Relaxed surfaces of ZnCuGaSe3 (C222)

Miller indices refer to the conventional cell with roughly a = 16.8 Å, b = 5.6 Å, c = 5.6 Å. A slab's termination, or an adsorbate's site, needn't be the most stable one. Unless it was free, the lattice is the bulk crystal's, which may come from another functional.

A (011) slab with O added as an adsorbate (10 Cu, 10 Ga, 1 O, 30 Se and 10 Zn atoms), relaxed in r2SCAN with the first 36 atoms held:
61
Lattice="7.9568 0 0 0 16.7539 0 0 0 22.1539" pbc="T T F"
Se 2.03 4.226 5.457
Se 2.008 15.372 5.516
Se 2.036 9.847 5.741
Se 6.026 9.789 5.7
Se 6.041 4.139 5.833
Se 5.999 15.267 5.814
Zn 3.94 16.406 6.335
Cu 3.955 5.145 6.353
Ga 0.167 5.192 6.426
Ga 0.027 10.869 6.418
Cu 4.063 10.852 6.39
Zn 0.093 16.436 6.352
Cu 1.994 3.163 7.591
Cu 2.066 14.267 7.631
Se 3.901 1.547 7.813
Se 0.096 1.569 7.85
Ga 5.96 2.826 7.848
Se 4.018 6.996 7.807
Zn 2.087 8.496 7.766
Zn 5.971 8.467 7.758
Se 3.958 12.69 7.849
Se 0.07 7.061 7.901
Se 0.126 12.734 7.899
Ga 5.995 14.004 7.871
Zn 0.055 0.13 9.827
Zn 4.033 0.133 9.827
Se 2.045 4.235 9.785
Cu 0.055 5.603 9.827
Ga 4.033 5.656 9.827
Se 2.032 9.868 9.838
Se 6.035 9.868 9.816
Cu 0.055 11.264 9.827
Ga 4.033 11.267 9.827
Se 2.038 15.431 9.781
Se 6.022 4.235 9.869
Se 6.029 15.431 9.873
Se 0.037 7.042 11.737
Se 7.91 12.83 11.665
Se 4.16 1.542 11.841
Se 0.009 1.556 11.809
Ga 2.1 2.819 11.803
Se 4.051 6.964 11.83
Ga 2.073 14.029 11.763
Zn 2.098 8.425 11.882
Zn 5.977 8.457 11.87
Se 4.069 12.614 11.863
Cu 5.987 14.235 11.989
Cu 6.071 3.154 12.062
Ga 7.898 5.183 13.23
Cu 4.108 5.127 13.304
Cu 3.954 10.766 13.335
O 0.284 12.233 13.346
Zn 0 16.403 13.298
Zn 4.104 16.392 13.311
Ga 0.094 10.475 13.714
Se 2.022 4.129 13.821
Se 2.054 15.245 13.838
Se 5.916 9.588 14.015
Se 2.151 9.437 14.096
Se 6.031 15.341 14.11
Se 6.036 4.218 14.198

A (011) slab with O added as an adsorbate (10 Cu, 10 Ga, 1 O, 30 Se and 10 Zn atoms, net moment 0.7 μB), relaxed in r2SCAN with the first 36 atoms held:
61
Lattice="7.9568 0 0 0 16.7539 0 0 0 22.1539" pbc="T T F"
Se 2.03 4.226 5.457
Se 2.008 15.372 5.516
Se 2.036 9.847 5.741
Se 6.026 9.789 5.7
Se 6.041 4.139 5.833
Se 5.999 15.267 5.814
Zn 3.94 16.406 6.335
Cu 3.955 5.145 6.353
Ga 0.167 5.192 6.426
Ga 0.027 10.869 6.418
Cu 4.063 10.852 6.39
Zn 0.093 16.436 6.352
Cu 1.994 3.163 7.591
Cu 2.066 14.267 7.631
Se 3.901 1.547 7.813
Se 0.096 1.569 7.85
Ga 5.96 2.826 7.848
Se 4.018 6.996 7.807
Zn 2.087 8.496 7.766
Zn 5.971 8.467 7.758
Se 3.958 12.69 7.849
Se 0.07 7.061 7.901
Se 0.126 12.734 7.899
Ga 5.995 14.004 7.871
Zn 0.055 0.13 9.827
Zn 4.033 0.133 9.827
Se 2.045 4.235 9.785
Cu 0.055 5.603 9.827
Ga 4.033 5.656 9.827
Se 2.032 9.868 9.838
Se 6.035 9.868 9.816
Cu 0.055 11.264 9.827
Ga 4.033 11.267 9.827
Se 2.038 15.431 9.781
Se 6.022 4.235 9.869
Se 6.029 15.431 9.873
Se 0.03 12.733 11.746
Se 4.058 7.034 11.842
Se 0.052 7.122 11.79
Se 4.148 12.678 11.783
Ga 2.125 14.01 11.789
Se 4.151 1.643 11.872
O 7.889 3.985 11.93
Zn 2.071 8.497 11.93
Zn 6.02 8.531 11.919
Se 0.08 1.188 11.971
Ga 1.664 3.119 11.998
Cu 6.045 14.249 12.019
Cu 6.271 2.946 12.136
Ga 7.915 5.218 13.333
Ga 0.109 10.898 13.274
Cu 4.031 10.887 13.285
Zn 4.245 16.482 13.28
Cu 4.102 5.285 13.401
Zn 0.053 16.089 13.467
Se 6.049 9.886 13.949
Se 2.23 15.17 13.882
Se 2.074 9.83 13.989
Se 2.105 4.259 14.105
Se 5.991 15.198 14.212
Se 5.95 4.229 14.28

A (011) slab with O added as an adsorbate (10 Cu, 10 Ga, 1 O, 30 Se and 10 Zn atoms), relaxed in r2SCAN with the first 36 atoms held:
61
Lattice="7.9568 0 0 0 16.7539 0 0 0 22.1539" pbc="T T F"
Se 2.03 4.226 5.457
Se 2.008 15.372 5.516
Se 2.036 9.847 5.741
Se 6.026 9.789 5.7
Se 6.041 4.139 5.833
Se 5.999 15.267 5.814
Zn 3.94 16.406 6.335
Cu 3.955 5.145 6.353
Ga 0.167 5.192 6.426
Ga 0.027 10.869 6.418
Cu 4.063 10.852 6.39
Zn 0.093 16.436 6.352
Cu 1.994 3.163 7.591
Cu 2.066 14.267 7.631
Se 3.901 1.547 7.813
Se 0.096 1.569 7.85
Ga 5.96 2.826 7.848
Se 4.018 6.996 7.807
Zn 2.087 8.496 7.766
Zn 5.971 8.467 7.758
Se 3.958 12.69 7.849
Se 0.07 7.061 7.901
Se 0.126 12.734 7.899
Ga 5.995 14.004 7.871
Zn 0.055 0.13 9.827
Zn 4.033 0.133 9.827
Se 2.045 4.235 9.785
Cu 0.055 5.603 9.827
Ga 4.033 5.656 9.827
Se 2.032 9.868 9.838
Se 6.035 9.868 9.816
Cu 0.055 11.264 9.827
Ga 4.033 11.267 9.827
Se 2.038 15.431 9.781
Se 6.022 4.235 9.869
Se 6.029 15.431 9.873
Se 7.854 12.736 11.739
Ga 1.987 13.976 11.749
Se 0.055 1.616 11.751
Ga 2.153 2.841 11.797
Se 4.045 6.994 11.848
Se 0.038 7.059 11.755
Se 4.06 12.706 11.801
Se 4.176 1.493 11.886
Zn 2.09 8.466 11.899
Zn 5.974 8.491 11.887
Cu 6.087 3.157 12.067
Cu 5.882 14.38 12.07
Ga 7.908 5.183 13.229
Ga 0.057 10.872 13.215
Cu 4.13 5.146 13.306
Cu 3.986 10.858 13.253
Zn 3.967 16.289 13.276
Zn 0.248 16.729 13.46
Se 2.042 4.137 13.819
Se 2.016 9.804 13.943
Se 6.008 9.852 13.906
Se 1.951 15.144 13.85
Se 6.048 4.215 14.199
Se 5.783 15.194 14.288
O 6.766 16.663 14.614

A (011) slab with O added as an adsorbate (10 Cu, 10 Ga, 1 O, 30 Se and 10 Zn atoms, net moment 0.3 μB), relaxed in r2SCAN with the first 36 atoms held:
61
Lattice="7.9568 0 0 0 16.7539 0 0 0 22.1539" pbc="T T F"
Se 2.03 4.226 5.457
Se 2.008 15.372 5.516
Se 2.036 9.847 5.741
Se 6.026 9.789 5.7
Se 6.041 4.139 5.833
Se 5.999 15.267 5.814
Zn 3.94 16.406 6.335
Cu 3.955 5.145 6.353
Ga 0.167 5.192 6.426
Ga 0.027 10.869 6.418
Cu 4.063 10.852 6.39
Zn 0.093 16.436 6.352
Cu 1.994 3.163 7.591
Cu 2.066 14.267 7.631
Se 3.901 1.547 7.813
Se 0.096 1.569 7.85
Ga 5.96 2.826 7.848
Se 4.018 6.996 7.807
Zn 2.087 8.496 7.766
Zn 5.971 8.467 7.758
Se 3.958 12.69 7.849
Se 0.07 7.061 7.901
Se 0.126 12.734 7.899
Ga 5.995 14.004 7.871
Zn 0.055 0.13 9.827
Zn 4.033 0.133 9.827
Se 2.045 4.235 9.785
Cu 0.055 5.603 9.827
Ga 4.033 5.656 9.827
Se 2.032 9.868 9.838
Se 6.035 9.868 9.816
Cu 0.055 11.264 9.827
Ga 4.033 11.267 9.827
Se 2.038 15.431 9.781
Se 6.022 4.235 9.869
Se 6.029 15.431 9.873
Se 0.134 7.007 11.74
Se 7.943 12.747 11.74
Se 4.07 1.528 11.821
Se 0.088 1.582 11.804
Se 4.096 12.705 11.804
Ga 2.068 14.025 11.798
Ga 2.114 2.991 11.919
Cu 6.053 2.969 11.9
Se 4.073 6.977 11.865
Zn 2.117 8.436 11.886
Cu 5.999 14.249 12.024
Zn 6.154 8 12.855
Ga 0.082 10.883 13.224
Cu 3.988 10.88 13.268
Zn 4.105 16.429 13.345
Zn 0.018 16.467 13.326
Ga 7.668 5.399 13.572
Cu 4.628 5.375 13.656
Se 2.177 4.34 13.891
Se 2.034 9.785 13.928
Se 2.054 15.275 13.863
Se 6.124 3.597 14.122
O 6.191 6.448 14.085
Se 6.026 10.048 14.093
Se 6.051 15.394 14.122

A (011) slab with O2H added as an adsorbate (10 Cu, 10 Ga, 1 H, 2 O, 30 Se and 10 Zn atoms), relaxed in r2SCAN with the first 36 atoms held:
63
Lattice="7.9568 0 0 0 16.7539 0 0 0 22.1539" pbc="T T F"
Se 2.03 4.226 5.457
Se 2.008 15.372 5.516
Se 2.036 9.847 5.741
Se 6.026 9.789 5.7
Se 6.041 4.139 5.833
Se 5.999 15.267 5.814
Zn 3.94 16.406 6.335
Cu 3.955 5.145 6.353
Ga 0.167 5.192 6.426
Ga 0.027 10.869 6.418
Cu 4.063 10.852 6.39
Zn 0.093 16.436 6.352
Cu 1.994 3.163 7.591
Cu 2.066 14.267 7.631
Se 3.901 1.547 7.813
Se 0.096 1.569 7.85
Ga 5.96 2.826 7.848
Se 4.018 6.996 7.807
Zn 2.087 8.496 7.766
Zn 5.971 8.467 7.758
Se 3.958 12.69 7.849
Se 0.07 7.061 7.901
Se 0.126 12.734 7.899
Ga 5.995 14.004 7.871
Zn 0.055 0.13 9.827
Zn 4.033 0.133 9.827
Se 2.045 4.235 9.785
Cu 0.055 5.603 9.827
Ga 4.033 5.656 9.827
Se 2.032 9.868 9.838
Se 6.035 9.868 9.816
Cu 0.055 11.264 9.827
Ga 4.033 11.267 9.827
Se 2.038 15.431 9.781
Se 6.022 4.235 9.869
Se 6.029 15.431 9.873
Se 0.059 7.079 11.732
Se 0.019 1.576 11.804
Se 4.156 1.558 11.836
Ga 2.104 2.849 11.816
Se 4.059 7.032 11.81
Se 0.005 12.624 11.781
Se 4.088 12.674 11.826
Ga 2.001 13.986 11.798
Zn 2.088 8.532 11.949
Zn 6.017 8.545 11.935
Cu 6.069 14.139 11.985
Cu 6.075 3.139 12.053
Ga 7.915 5.244 13.232
Cu 4.109 5.202 13.275
Zn 0.051 16.444 13.302
Zn 4.074 16.42 13.308
Cu 4.089 10.882 13.352
Se 2.036 4.167 13.826
Ga 0.088 11.14 13.82
Se 2.062 15.251 13.861
Se 2.096 9.786 13.978
Se 6.049 9.765 13.977
Se 6.047 15.392 14.041
Se 6.037 4.25 14.154
O 0.155 12.317 15.225
H 6.573 13.389 15.452
O 6.756 12.474 15.722

A (011) slab with O2H added as an adsorbate (10 Cu, 10 Ga, 1 H, 2 O, 30 Se and 10 Zn atoms, net moment 0.3 μB), relaxed in r2SCAN with the first 36 atoms held:
63
Lattice="7.9568 0 0 0 16.7539 0 0 0 22.1539" pbc="T T F"
Se 2.03 4.226 5.457
Se 2.008 15.372 5.516
Se 2.036 9.847 5.741
Se 6.026 9.789 5.7
Se 6.041 4.139 5.833
Se 5.999 15.267 5.814
Zn 3.94 16.406 6.335
Cu 3.955 5.145 6.353
Ga 0.167 5.192 6.426
Ga 0.027 10.869 6.418
Cu 4.063 10.852 6.39
Zn 0.093 16.436 6.352
Cu 1.994 3.163 7.591
Cu 2.066 14.267 7.631
Se 3.901 1.547 7.813
Se 0.096 1.569 7.85
Ga 5.96 2.826 7.848
Se 4.018 6.996 7.807
Zn 2.087 8.496 7.766
Zn 5.971 8.467 7.758
Se 3.958 12.69 7.849
Se 0.07 7.061 7.901
Se 0.126 12.734 7.899
Ga 5.995 14.004 7.871
Zn 0.055 0.13 9.827
Zn 4.033 0.133 9.827
Se 2.045 4.235 9.785
Cu 0.055 5.603 9.827
Ga 4.033 5.656 9.827
Se 2.032 9.868 9.838
Se 6.035 9.868 9.816
Cu 0.055 11.264 9.827
Ga 4.033 11.267 9.827
Se 2.038 15.431 9.781
Se 6.022 4.235 9.869
Se 6.029 15.431 9.873
Se 0.04 7.076 11.733
Se 0.005 1.576 11.802
Se 4.153 1.559 11.834
Ga 2.095 2.844 11.82
Se 4.062 7.03 11.811
Se 0.022 12.622 11.787
Se 4.09 12.673 11.828
Ga 2.008 13.987 11.79
Zn 2.077 8.508 11.933
Zn 6.009 8.565 11.948
Cu 6.076 14.142 11.986
Cu 6.066 3.144 12.053
Ga 7.91 5.239 13.233
Cu 4.111 5.197 13.274
Zn 4.135 16.424 13.313
Zn 7.94 16.44 13.299
Cu 4.076 10.882 13.358
Se 2.034 4.167 13.826
Ga 0.142 11.141 13.827
Se 2.057 15.315 13.817
Se 2.107 9.745 13.962
Se 6.061 9.806 13.983
Se 6.041 15.322 14.081
Se 6.035 4.245 14.16
O 0.097 12.298 15.25
H 1.631 13.379 15.474
O 1.473 12.45 15.707

A (011) slab (10 Cu, 10 Ga, 30 Se and 10 Zn atoms), relaxed in r2SCAN with the first 36 atoms held:
60
Lattice="7.9568 0 0 0 16.7539 0 0 0 22.1539" pbc="T T F"
Se 2.03 4.226 5.457
Se 2.008 15.372 5.516
Se 2.036 9.847 5.741
Se 6.026 9.789 5.7
Se 6.041 4.139 5.833
Se 5.999 15.267 5.814
Zn 3.94 16.406 6.335
Cu 3.955 5.145 6.353
Ga 0.167 5.192 6.426
Ga 0.027 10.869 6.418
Cu 4.063 10.852 6.39
Zn 0.093 16.436 6.352
Cu 1.994 3.163 7.591
Cu 2.066 14.267 7.631
Se 3.901 1.547 7.813
Se 0.096 1.569 7.85
Ga 5.96 2.826 7.848
Se 4.018 6.996 7.807
Zn 2.087 8.496 7.766
Zn 5.971 8.467 7.758
Se 3.958 12.69 7.849
Se 0.07 7.061 7.901
Se 0.126 12.734 7.899
Ga 5.995 14.004 7.871
Zn 0.055 0.13 9.827
Zn 4.033 0.133 9.827
Se 2.045 4.235 9.785
Cu 0.055 5.603 9.827
Ga 4.033 5.656 9.827
Se 2.032 9.868 9.838
Se 6.035 9.868 9.816
Cu 0.055 11.264 9.827
Ga 4.033 11.267 9.827
Se 2.038 15.431 9.781
Se 6.022 4.235 9.869
Se 6.029 15.431 9.873
Se 4.166 1.546 11.841
Se 0.014 1.569 11.804
Ga 2.107 2.825 11.806
Se 4.048 6.995 11.846
Se 0.038 7.058 11.753
Se 4.109 12.69 11.804
Se 7.939 12.734 11.751
Ga 2.072 14.003 11.783
Zn 2.094 8.465 11.892
Zn 5.978 8.494 11.882
Cu 5.999 14.276 12.023
Cu 6.074 3.164 12.064
Ga 7.902 5.189 13.228
Ga 0.087 10.869 13.232
Cu 4.113 5.139 13.294
Cu 4.001 10.851 13.263
Zn 0.016 16.433 13.3
Zn 4.126 16.403 13.315
Se 2.027 4.136 13.82
Se 2.067 15.265 13.838
Se 6.032 9.849 13.905
Se 2.039 9.783 13.95
Se 6.058 15.371 14.141
Se 6.037 4.23 14.198
